Relaxed surfaces of Al2LiTaN4 (Pmn21)

Miller indices refer to the conventional cell with roughly a = 6.4 Å, b = 5.5 Å, c = 5.0 Å. A slab's termination, or an adsorbate's site, needn't be the most stable one. Unless it was free, the lattice is the bulk crystal's, which may come from another functional.

A (110) slab (12 Al, 6 Li, 24 N and 6 Ta atoms), relaxed in r2SCAN:
48
Lattice="5.066 0 0 0 8.5402 0 0 0 26.9491" pbc="T T F"
Li 2.498 7.885 7.489
N 0.553 7.914 7.598
N 3.185 6.097 7.9
Al 4.946 6.331 8.045
N 0.69 2.481 8.62
Ta 0.031 0.657 8.864
N 3.139 0.704 9.03
Al 2.44 2.368 8.968
N 0.594 5.379 9.444
Ta 2.541 5.509 9.543
Al 0.013 3.66 9.916
N 3.217 3.7 9.867
N 0.658 0.173 10.645
Al 2.534 8.531 10.705
N 2.98 6.742 11.029
Li 0.044 6.791 11.045
N 0.47 3.097 11.686
Li 2.599 3.114 11.757
Al 0.01 1.277 12.007
N 3.183 1.163 12.051
Al 2.533 6.194 12.78
N 0.645 6.15 12.892
Ta 0.018 4.348 13.136
N 3.149 4.458 13.273
N 0.616 0.576 13.676
Ta 2.551 0.686 13.813
N 3.178 7.424 14.057
Al 0 7.38 14.169
Al 2.543 3.757 14.942
N 0.65 3.871 14.898
Li 0.066 1.92 15.192
N 3.003 1.937 15.263
N 0.447 6.832 15.92
Li 2.577 6.783 15.904
Al 0.001 5.043 16.244
N 3.191 4.861 16.304
Al 2.546 1.374 17.033
N 0.684 1.334 17.082
Ta 0.008 8.065 17.406
N 3.127 8.195 17.505
N 0.606 4.33 17.919
Al 4.973 2.666 17.981
Ta 2.564 4.376 18.085
N 3.223 2.553 18.329
Al 2.413 7.244 18.904
N 0.652 7.477 19.049
N 3.086 5.66 19.351
Li 5.031 5.689 19.46

A (101) slab (12 Al, 6 Li, 24 N and 6 Ta atoms), relaxed in r2SCAN with the first 18 atoms held:
48
Lattice="5.6377 0 0 0 8.1741 0 0 0 26.8273" pbc="T T F"
Li 4.664 1.544 11.426
Li 0.973 5.631 11.426
N 1.127 1.193 11.87
N 4.511 5.28 11.87
Al 1.916 2.846 12.399
Al 3.722 6.933 12.399
N 3.685 2.498 12.946
N 1.952 6.585 12.946
Ta 4.689 4.082 13.387
Ta 0.949 8.169 13.387
N 0.966 3.808 13.734
N 4.672 7.895 13.734
Al 3.722 1.242 14.361
Al 1.916 5.33 14.361
N 1.952 0.791 14.826
N 3.685 4.878 14.826
Li 0.973 2.491 15.402
Li 4.664 6.578 15.402
Li 0.849 0.565 7.589
N 4.629 0.317 8.012
N 1.042 4.314 8.037
Al 3.744 1.667 8.776
Al 1.877 5.673 8.789
N 1.955 1.47 8.931
N 3.65 5.618 8.997
Ta 0.919 3.092 9.388
Ta 4.687 7.183 9.364
N 4.629 2.844 9.835
N 0.981 6.94 9.766
Al 1.911 0.268 10.382
Al 3.727 4.37 10.37
N 1.946 3.929 10.846
N 3.69 8.022 10.841
N 4.504 2.137 15.856
N 1.135 6.212 15.866
Al 3.719 3.773 16.354
Al 1.891 7.859 16.35
N 1.93 3.447 16.943
N 3.682 7.577 16.963
Ta 4.715 0.986 17.419
Ta 0.923 5.046 17.42
N 0.977 0.669 17.676
N 4.616 4.754 17.769
Al 2.107 2.003 18.042
Al 3.497 6.157 18.071
N 3.738 1.875 18.777
N 1.922 5.783 18.8
Li 4.076 3.655 19.301

A (230) slab (28 Al, 14 Li, 56 N and 14 Ta atoms), relaxed in r2SCAN:
112
Lattice="5.066 0 0 0 22.3048 0 0 0 27.9557" pbc="T T F"
N 3.207 3.105 7.488
Li 2.515 4.933 7.487
N 0.573 4.96 7.621
Al 4.953 3.316 7.685
N 0.602 2.068 8.832
Ta 2.564 2.187 8.993
N 3.197 0.412 9.053
Ta 0.04 5.999 9.086
Li 2.5 13.396 9.093
N 0.699 7.844 9.199
N 3.19 11.568 9.174
N 0.553 13.411 9.215
Al 4.932 0.493 9.314
N 3.149 6.022 9.255
Al 4.952 11.764 9.358
Al 2.449 7.665 9.514
N 0.601 10.556 10.541
N 3.224 8.825 10.636
Li 2.524 21.751 10.58
N 2.974 3.176 10.723
Al 0.022 8.769 10.684
Ta 2.548 10.66 10.665
Ta 0.034 14.443 10.691
N 0.51 21.812 10.736
Li 0.039 3.264 10.766
Al 2.539 4.991 10.755
N 0.662 5.204 10.755
N 0.691 16.292 10.812
N 3.181 19.927 10.833
N 3.141 14.458 10.864
Al 4.932 20.129 10.985
Al 2.44 16.1 11.13
N 0.593 18.984 12.201
N 3.185 5.918 12.306
Al 0.014 6.048 12.29
N 0.472 7.899 12.33
N 0.663 13.623 12.339
Al 0.012 17.182 12.317
N 3.213 17.231 12.284
Ta 2.547 19.067 12.346
Ta 0.032 0.502 12.423
Al 2.559 2.366 12.357
Li 2.606 7.895 12.392
Li 0.051 11.643 12.392
N 2.98 11.601 12.358
Al 2.537 13.415 12.36
N 0.658 2.301 12.495
N 3.183 0.579 12.584
N 0.62 5.065 13.814
N 3.182 3.33 13.865
N 3.192 14.314 13.908
Al 0.028 14.438 13.896
N 0.462 16.29 13.934
Al 0.003 3.277 13.981
Ta 2.557 5.147 13.961
Ta 0.024 8.855 13.995
Al 2.536 10.726 13.975
Li 2.589 16.279 13.984
Li 0.056 20.028 13.972
N 2.995 20.017 14.022
N 0.659 21.994 14.048
N 3.153 8.937 14.141
N 0.649 10.673 14.091
Al 2.561 21.869 14.059
N 0.65 13.423 15.372
N 3.191 11.702 15.461
Ta 2.565 13.5 15.533
N 3.196 0.379 15.617
Al 0.004 0.587 15.596
N 0.447 2.401 15.598
Li 2.584 2.359 15.564
Li 0.073 6.107 15.563
N 3.005 6.104 15.626
N 0.652 8.085 15.65
Al 0.026 11.636 15.599
Ta 0.014 17.241 15.61
Al 2.545 19.125 15.639
Al 2.547 7.954 15.666
N 0.68 19.076 15.672
N 3.126 17.323 15.754
Al 4.973 20.207 16.826
Al 2.399 16.178 16.971
N 0.648 16.38 17.123
N 3.224 20.015 17.144
N 0.608 21.849 17.092
N 3.195 8.798 17.201
Al 0.006 9.012 17.201
Li 2.572 10.739 17.19
N 0.441 10.826 17.232
N 3.043 14.495 17.22
Ta 0.015 3.342 17.29
N 0.691 5.177 17.32
Al 2.555 5.233 17.272
Ta 2.567 21.864 17.265
N 3.134 3.447 17.414
Li 5.057 14.556 17.375
Al 4.982 6.337 18.442
Al 2.419 2.239 18.598
Al 2.399 13.509 18.642
N 3.086 0.592 18.74
N 0.616 7.981 18.7
N 0.657 2.434 18.782
N 3.232 6.158 18.757
Li 5.033 0.606 18.862
Ta 2.573 8.003 18.87
N 0.664 13.59 18.903
Ta 0.031 11.815 18.962
N 3.135 11.935 19.124
N 3.106 9.043 20.335
Al 2.42 10.687 20.271
Li 5.048 9.069 20.469
N 0.674 10.897 20.467

A (120) slab (16 Al, 8 Li, 32 N and 8 Ta atoms), relaxed in r2SCAN:
64
Lattice="5.066 0 0 0 14.014 0 0 0 26.1667" pbc="T T F"
N 3.208 3.568 7.47
Al 4.955 3.752 7.692
Li 2.513 5.381 7.663
N 0.569 5.4 7.807
N 3.2 0.704 8.718
N 0.602 2.376 8.684
Ta 2.565 2.473 8.854
Al 4.935 0.753 8.995
Ta 0.04 6.273 9.376
N 3.148 6.276 9.55
N 0.696 8.1 9.72
Al 2.447 7.876 10.011
Li 2.528 13.57 10.118
N 3.185 11.735 10.167
Al 4.937 11.914 10.339
N 0.514 13.618 10.287
Li 0.043 3.336 10.748
N 2.973 3.258 10.685
Al 2.538 5.056 10.9
N 0.664 5.28 10.93
Al 0.017 8.825 11.31
N 3.216 8.881 11.282
N 0.598 10.632 11.409
Ta 2.553 10.698 11.567
Ta 0.036 0.391 12.083
N 3.185 0.452 12.241
Al 2.56 2.245 12.207
N 0.662 2.172 12.35
N 3.192 5.791 12.553
Al 0.03 5.925 12.564
N 0.462 7.762 12.824
Li 2.594 7.745 12.865
Li 0.061 11.474 13.302
N 2.995 11.457 13.342
Al 2.563 13.293 13.602
N 0.659 13.428 13.613
N 3.195 3.032 13.817
N 0.652 4.753 13.926
Al 0.027 2.96 13.96
Ta 2.569 4.813 14.084
Ta 0.02 8.52 14.6
N 3.131 8.587 14.757
N 0.683 10.337 14.885
Al 2.55 10.394 14.857
N 3.197 13.938 15.236
Al 0.005 0.149 15.266
Li 2.576 1.868 15.419
N 0.44 1.947 15.481
Al 2.404 7.305 15.827
N 3.047 5.6 15.88
Li 5.061 5.649 16.048
N 0.652 7.484 16
Al 4.98 11.343 16.156
N 3.229 11.119 16.447
N 0.615 12.942 16.617
Ta 2.573 12.946 16.791
Al 2.402 4.451 17.172
Ta 0.032 2.731 17.313
N 0.667 4.5 17.449
N 3.135 2.828 17.482
N 3.102 13.819 18.359
Al 2.422 1.453 18.475
Li 5.046 13.838 18.504
N 0.675 1.636 18.696
